Relaxed point defects in Ti4SnO10 (P-1)

Each is one defect in a periodic cell, named by the atoms that it adds and removes. Nearby atoms may have rearranged, and its site needn't be the most stable one. Unless it was free, the lattice is the bulk crystal's, which may come from another functional.

Al in place of one Ti atom (AlO80Sn8Ti31, charge +1), loosely relaxed in r2SCAN:
120
Lattice="-9.2789 -5.5246 0.0195 -9.2848 5.525 -0.012 0.0073 2.6227 -12.6154" pbc="T T T"
Ti -9.247 2.635 -12.607
Ti -4.511 2.721 -12.583
O -8.408 6.509 -12.018
O -8.343 1.033 -11.924
O -3.749 1.022 -11.935
O -13.005 1.059 -11.904
O -12.515 3.82 -11.825
O -7.859 3.792 -11.84
O -3.168 3.787 -11.806
O -8.549 -2.056 -11.369
O -9.842 -2.711 -10.909
O -6.212 -0.256 -10.882
O -14.915 2.636 -10.919
O -10.183 2.63 -10.896
O -5.549 2.6 -10.904
O -6.129 5.337 -10.857
O -10.764 5.388 -10.861
O -10.743 -0.162 -10.841
Sn -4.642 0.947 -10.101
Sn -13.944 1.02 -10.074
Sn -9.238 0.982 -10.076
Ti -11.598 3.75 -10.108
Ti -6.929 3.737 -10.121
Sn -9.178 6.458 -10.137
Ti -11.637 -1.631 -9.967
Ti -6.94 -1.796 -9.933
O -3.091 2.174 -9.384
O -12.999 -0.623 -9.265
O -12.454 2.194 -9.306
O -7.782 2.176 -9.302
O -8.34 4.826 -9.275
O -13.014 4.853 -9.29
O -8.337 -0.631 -9.192
O -17.06 2.119 -9.233
O -6.011 3.68 -8.351
O -6.044 -1.862 -8.308
O -10.673 -1.833 -8.323
O -10.199 0.925 -8.253
O -5.545 0.916 -8.269
O -10.678 3.684 -8.345
O -10.167 6.447 -8.306
O -14.827 0.917 -8.229
Ti -11.54 2.084 -7.568
Ti -6.865 2.128 -7.588
Ti -2.239 2.074 -7.62
Ti -9.279 4.803 -7.56
Ti -13.933 -0.668 -7.456
Ti -9.217 -0.651 -7.479
Ti -4.556 -0.665 -7.495
Ti -16.207 2.057 -7.497
O -8.37 -2.201 -6.76
O -12.503 0.555 -6.799
O -7.862 0.572 -6.8
O -3.207 0.552 -6.83
O -13.011 3.321 -6.791
O -8.363 3.32 -6.795
O -3.72 3.319 -6.81
O -7.87 6.066 -6.799
O -10.203 4.826 -5.851
O -10.689 -3.461 -5.814
O -14.829 -0.702 -5.809
O -10.204 -0.696 -5.807
O -5.546 -0.689 -5.833
O -15.336 2.059 -5.782
O -10.704 2.072 -5.812
O -6.04 2.074 -5.825
Ti -9.375 -2.242 -5.093
Ti -6.991 0.592 -5.088
Ti -13.965 3.309 -5.088
Ti -9.291 3.323 -5.084
Ti -4.594 3.307 -5.077
Ti -16.333 0.519 -5.016
Ti -2.353 0.497 -5.029
Ti -11.658 0.562 -5.045
O -13.012 1.711 -4.353
O -8.366 1.717 -4.375
O -3.712 1.7 -4.373
O -8.36 -3.812 -4.329
O -12.522 -1.062 -4.265
O -7.896 -1.036 -4.3
O -12.533 4.474 -4.289
O -7.905 4.472 -4.283
O -10.213 3.277 -3.356
O -5.563 3.28 -3.368
O -10.197 -2.259 -3.322
O -5.572 -2.241 -3.347
O -15.399 0.436 -3.309
O -10.759 0.441 -3.312
O -1.455 0.434 -3.332
O -6.115 0.453 -3.332
Ti -7.032 -1.111 -2.663
Sn -9.26 -3.895 -2.487
Ti -11.599 -1.136 -2.524
Sn -13.957 1.641 -2.523
Sn -9.301 1.637 -2.541
Sn -4.661 1.645 -2.537
Ti -11.612 4.382 -2.535
Ti -6.955 4.399 -2.519
O -12.465 2.817 -1.774
O -7.796 2.797 -1.79
O -12.445 -2.706 -1.749
O -7.783 -2.676 -1.739
O -17.613 -0.001 -1.678
O -13.003 0.009 -1.708
O -8.363 -0.001 -1.73
O -3.691 0.021 -1.721
O -15.315 -1.224 -0.785
O -10.665 -1.237 -0.78
O -5.989 -1.131 -0.823
O -10.704 4.302 -0.788
O -10.21 -4.045 -0.691
O -10.218 1.54 -0.701
O -14.895 1.566 -0.685
O -5.536 1.567 -0.682
Al -9.34 5.349 -0.195
Ti -6.798 -2.519 -0.093
Ti -11.488 -2.794 -0.038
Ti -13.901 -0.039 0
Ti -11.616 2.754 -0.01
Ti -6.989 2.778 -0.022

Al in place of one Ti atom (AlO80Sn8Ti31, charge -1), loosely relaxed in r2SCAN:
120
Lattice="-9.2789 -5.5246 0.0195 -9.2848 5.525 -0.012 0.0073 2.6227 -12.6154" pbc="T T T"
Ti -9.234 -2.842 -12.569
Ti -13.975 2.612 -12.604
Ti -9.222 2.661 -12.582
Ti -4.559 2.697 -12.567
O -12.989 1.063 -11.894
O -8.342 1.061 -11.888
O -3.704 1.062 -11.903
O -8.351 6.588 -11.922
O -7.89 -1.696 -11.8
O -12.521 3.828 -11.823
O -7.885 3.834 -11.836
O -3.244 3.822 -11.813
O -14.849 2.625 -10.894
O -10.199 2.606 -10.887
O -5.563 2.617 -10.889
O -0.926 2.62 -10.896
O -10.745 5.323 -10.86
O -6.109 5.328 -10.858
O -10.741 -0.194 -10.844
O -6.104 -0.19 -10.841
Ti -11.594 -1.748 -10.05
Ti -7.011 -1.725 -10.055
Sn -13.919 0.995 -10.057
Sn -4.617 0.982 -10.066
Ti -11.625 3.742 -10.133
Sn -9.275 6.508 -10.086
Sn -9.263 0.97 -10.045
Ti -6.92 3.765 -10.029
O -12.995 -0.654 -9.251
O -17.087 2.182 -9.294
O -12.435 2.173 -9.293
O -7.805 2.181 -9.291
O -3.154 2.19 -9.291
O -12.987 4.864 -9.267
O -8.352 4.87 -9.269
O -8.362 -0.665 -9.212
O -6.029 -1.853 -8.325
O -10.646 -1.831 -8.308
O -10.655 3.659 -8.337
O -6.039 3.661 -8.338
O -10.203 6.438 -8.253
O -14.847 0.912 -8.227
O -10.175 0.87 -8.214
O -5.553 0.907 -8.242
Ti -11.461 2.122 -7.594
Ti -6.923 2.067 -7.556
Ti -2.221 2.183 -7.565
Ti -4.564 -0.655 -7.484
Ti -13.9 -0.606 -7.483
Al -9.257 -0.644 -7.535
Ti -16.224 2.22 -7.541
Ti -9.239 4.871 -7.515
O -8.368 -2.177 -6.798
O -12.507 0.542 -6.795
O -7.885 0.531 -6.812
O -3.225 0.545 -6.793
O -12.995 3.311 -6.787
O -8.362 3.32 -6.781
O -3.727 3.317 -6.787
O -7.88 6.072 -6.804
O -10.183 -0.679 -5.861
O -10.689 -3.447 -5.797
O -14.845 -0.7 -5.814
O -5.555 -0.705 -5.827
O -15.34 2.072 -5.807
O -10.688 2.071 -5.811
O -6.058 2.063 -5.819
O -10.202 4.825 -5.834
Ti -9.335 -2.224 -5.137
Ti -11.607 0.45 -5.098
Ti -7.06 0.437 -5.093
Ti -16.324 0.518 -5.06
Ti -2.399 0.468 -5.051
Ti -13.924 3.244 -5.109
Ti -4.698 3.247 -5.142
Ti -9.313 3.27 -5.101
O -8.359 -3.805 -4.359
O -12.994 1.708 -4.377
O -8.363 1.706 -4.37
O -3.721 1.71 -4.369
O -12.522 -1.05 -4.272
O -7.889 -1.057 -4.268
O -12.531 4.478 -4.285
O -7.896 4.479 -4.28
O -5.572 3.279 -3.356
O -5.559 -2.254 -3.337
O -10.207 -2.239 -3.349
O -15.398 0.441 -3.308
O -10.754 0.439 -3.319
O -6.116 0.436 -3.322
O -1.47 0.442 -3.315
O -10.207 3.276 -3.348
Ti -11.624 -1.131 -2.56
Ti -6.967 4.396 -2.564
Sn -9.288 -3.871 -2.528
Ti -6.926 -1.126 -2.53
Sn -13.917 1.624 -2.542
Sn -9.29 1.625 -2.538
Sn -4.661 1.637 -2.542
Ti -11.573 4.405 -2.501
O -12.455 2.818 -1.762
O -7.817 2.816 -1.763
O -12.454 -2.707 -1.746
O -7.808 -2.704 -1.742
O -17.64 0.009 -1.71
O -12.994 -0.005 -1.708
O -8.351 -0.003 -1.707
O -3.713 0.008 -1.71
O -15.322 -1.208 -0.77
O -10.673 -1.214 -0.772
O -6.039 -1.213 -0.778
O -10.686 4.309 -0.792
O -10.215 -3.964 -0.687
O -14.852 1.559 -0.701
O -10.216 1.552 -0.702
O -5.575 1.56 -0.7
Ti -11.565 -2.669 -0.005
Ti -6.921 -2.693 -0.007
Ti -11.6 2.773 -0.011
Ti -6.981 2.765 -0.005

Al in place of one Ti atom (AlO80Sn8Ti31, atomic moments summing to 0.9 μB), loosely relaxed in r2SCAN:
120
Lattice="-9.2789 -5.5246 0.0195 -9.2848 5.525 -0.012 0.0073 2.6227 -12.6154" pbc="T T T"
Ti -9.239 -2.86 -12.583
Ti -6.967 -0.169 -12.586
Ti -13.922 2.643 -12.586
Ti -4.626 2.629 -12.611
Ti -7.005 5.32 -12.589
O -12.998 1.054 -11.903
O -8.342 1.059 -11.898
O -3.702 1.062 -11.906
O -8.348 6.593 -11.924
O -7.886 -1.682 -11.824
O -12.522 3.809 -11.82
O -7.883 3.829 -11.836
O -3.237 3.828 -11.832
O -14.852 2.631 -10.894
O -10.193 2.608 -10.884
O -5.556 2.621 -10.893
O -0.92 2.628 -10.897
O -10.747 5.327 -10.864
O -6.115 5.324 -10.854
O -10.746 -0.191 -10.848
O -6.107 -0.189 -10.834
Ti -11.634 3.74 -10.155
Ti -11.598 -1.754 -10.077
Sn -13.929 0.998 -10.062
Sn -9.258 0.963 -10.051
Sn -4.613 0.988 -10.067
Sn -9.272 6.512 -10.09
Ti -6.954 -1.73 -9.974
Ti -6.937 3.747 -10.039
O -13 -0.654 -9.26
O -17.083 2.177 -9.292
O -12.434 2.17 -9.301
O -7.8 2.174 -9.294
O -3.147 2.192 -9.293
O -12.988 4.863 -9.272
O -8.357 4.866 -9.275
O -8.36 -0.668 -9.214
O -10.645 -1.819 -8.31
O -6.028 -1.848 -8.32
O -10.658 3.664 -8.329
O -6.033 3.672 -8.339
O -10.196 6.447 -8.253
O -14.845 0.918 -8.226
O -10.171 0.875 -8.217
O -5.546 0.913 -8.24
Ti -11.487 2.089 -7.582
Ti -2.208 2.199 -7.572
Ti -9.293 4.818 -7.553
Ti -4.548 -0.669 -7.491
Ti -13.911 -0.649 -7.514
Al -9.257 -0.645 -7.541
Ti -16.267 2.127 -7.514
Ti -6.92 2.05 -7.542
O -8.374 -2.183 -6.803
O -12.502 0.54 -6.808
O -7.879 0.526 -6.816
O -3.217 0.542 -6.802
O -12.999 3.306 -6.789
O -8.366 3.316 -6.791
O -3.728 3.319 -6.791
O -7.874 6.076 -6.815
O -10.18 -0.675 -5.862
O -10.693 -3.442 -5.791
O -14.844 -0.693 -5.819
O -5.547 -0.697 -5.825
O -15.346 2.084 -5.805
O -10.692 2.073 -5.815
O -6.063 2.07 -5.815
O -10.2 4.83 -5.837
Ti -9.298 -2.183 -5.118
Ti -11.618 0.474 -5.088
Ti -7.047 0.455 -5.069
Ti -2.38 0.524 -5.072
Ti -13.979 3.241 -5.118
Ti -9.295 3.302 -5.089
Ti -4.693 3.287 -5.116
Ti -16.35 0.467 -5.022
O -8.366 -3.814 -4.364
O -12.997 1.702 -4.381
O -8.365 1.699 -4.377
O -3.727 1.708 -4.377
O -12.527 -1.056 -4.278
O -7.89 -1.062 -4.281
O -12.526 4.478 -4.285
O -7.904 4.469 -4.298
O -10.206 3.278 -3.352
O -5.568 3.285 -3.357
O -10.206 -2.232 -3.343
O -5.554 -2.246 -3.337
O -15.4 0.443 -3.309
O -10.754 0.443 -3.319
O -6.121 0.439 -3.321
O -1.474 0.447 -3.321
Ti -11.626 4.4 -2.592
Sn -9.294 -3.872 -2.534
Ti -11.61 -1.129 -2.546
Ti -6.921 -1.128 -2.474
Sn -13.915 1.629 -2.544
Sn -9.286 1.633 -2.54
Sn -4.661 1.639 -2.546
Ti -6.918 4.404 -2.455
O -12.453 -2.71 -1.754
O -12.447 2.823 -1.769
O -7.811 2.815 -1.763
O -7.805 -2.707 -1.746
O -17.641 0.011 -1.716
O -12.992 -0.003 -1.711
O -8.355 -0.005 -1.715
O -3.715 0.005 -1.719
O -15.318 -1.194 -0.78
O -10.679 -1.208 -0.772
O -6.033 -1.2 -0.78
O -10.676 4.318 -0.787
O -10.216 -3.962 -0.693
O -14.845 1.568 -0.703
O -10.211 1.555 -0.702
O -5.57 1.56 -0.703
Ti -11.62 -2.754 0.006
Ti -9.315 -0.029 -0.004
Ti -11.551 2.842 -0.037

One interstitial Al atom (AlO80Sn8Ti32, charge +3), loosely relaxed in r2SCAN:
121
Lattice="-9.2789 -5.5246 0.0195 -9.2848 5.525 -0.012 0.0073 2.6227 -12.6154" pbc="T T T"
Ti -11.594 -0.142 -12.598
Ti -9.627 2.633 -12.573
Ti -11.607 5.368 -12.611
Ti -6.967 5.557 -12.568
O -12.957 1.065 -11.874
O -8.196 1.264 -11.938
O -8.344 6.634 -11.889
O -7.922 -1.67 -11.808
O -3.672 1.048 -11.842
O -12.5 3.823 -11.841
O -7.917 3.881 -11.803
O -3.225 3.852 -11.82
O -5.719 2.585 -11.091
O -10.679 -0.192 -10.871
O -6.115 -0.213 -10.866
O -14.844 2.622 -10.907
O -0.95 2.626 -10.893
O -10.719 5.309 -10.875
O -6.078 5.351 -10.851
O -10.248 2.583 -10.848
Ti -6.914 -1.787 -10.053
Sn -9.187 0.991 -10.095
Sn -4.72 1.05 -10.078
Sn -9.299 6.537 -10.068
Ti -11.523 -1.704 -9.953
Sn -13.896 1.015 -10.041
Ti -11.647 3.836 -9.997
Ti -6.966 3.89 -9.951
O -8.328 -0.648 -9.254
O -17.095 2.186 -9.277
O -12.456 2.223 -9.266
O -7.793 2.225 -9.276
O -3.223 2.231 -9.298
O -13.016 4.929 -9.288
O -12.954 -0.613 -9.239
O -8.351 4.917 -9.244
O -5.992 3.668 -8.354
O -10.66 -1.864 -8.309
O -10.178 0.915 -8.272
O -15.301 3.669 -8.347
O -10.669 3.698 -8.335
O -10.242 6.437 -8.254
O -14.843 0.906 -8.227
O -5.586 0.918 -8.241
Ti -16.196 2.077 -7.561
Ti -11.481 2.082 -7.588
Ti -2.357 2.071 -7.563
Ti -9.19 -0.674 -7.511
Ti -4.654 -0.675 -7.513
Ti -13.819 -0.631 -7.464
Ti -6.928 2.127 -7.549
Ti -9.308 4.905 -7.464
O -8.354 -2.203 -6.76
O -12.479 0.561 -6.786
O -7.866 0.562 -6.801
O -3.252 0.552 -6.795
O -12.998 3.33 -6.797
O -8.354 3.339 -6.777
O -3.726 3.32 -6.769
O -7.882 6.093 -6.808
O -14.841 -0.703 -5.822
O -10.191 -0.702 -5.832
O -5.563 -0.722 -5.825
O -15.318 2.051 -5.805
O -10.665 2.066 -5.807
O -6.051 2.056 -5.802
O -1.438 2.058 -5.816
O -10.203 4.814 -5.816
Ti -13.894 3.24 -5.154
Ti -9.374 -2.267 -5.113
Ti -6.994 0.479 -5.052
Ti -9.254 3.295 -5.092
Ti -4.734 3.283 -5.096
Ti -16.284 0.544 -5.035
Ti -2.427 0.537 -5.013
Ti -11.561 0.551 -5.033
O -8.353 -3.812 -4.356
O -12.96 1.707 -4.358
O -8.33 1.7 -4.362
O -12.536 -1.042 -4.273
O -3.739 1.703 -4.33
O -12.532 4.446 -4.278
O -7.901 4.474 -4.267
O -7.927 -1.051 -4.247
O -5.567 -2.299 -3.359
O -10.241 -2.294 -3.342
O -15.388 0.432 -3.316
O -10.694 0.387 -3.304
O -6.123 0.391 -3.328
O -1.459 0.396 -3.337
O -10.187 3.214 -3.325
O -5.592 3.265 -3.348
Ti -6.944 -1.273 -2.642
Ti -11.679 -1.208 -2.634
Ti -11.555 4.302 -2.62
Sn -9.296 -3.921 -2.542
Sn -13.907 1.606 -2.546
Sn -9.194 1.571 -2.526
Sn -4.733 1.627 -2.508
Ti -7.001 4.401 -2.549
O -3.665 0.037 -1.753
O -12.519 -2.713 -1.713
O -7.838 -2.732 -1.749
O -17.638 -0.005 -1.687
O -12.967 -0.006 -1.708
O -12.485 2.834 -1.74
O -7.803 2.833 -1.731
O -8.198 0.035 -1.509
O -5.997 -1.257 -0.806
O -15.272 -1.234 -0.773
O -10.691 -1.236 -0.78
O -10.246 1.567 -0.762
O -10.701 4.319 -0.772
O -10.24 -3.971 -0.711
O -5.72 1.353 -0.664
O -14.856 1.512 -0.721
Ti -6.962 -2.944 -0.023
Ti -13.841 -0.019 0.006
Al -6.96 0.001 0.003
Ti -4.29 -0.02 -0.028
Ti -0.11 -0.004 -0.01
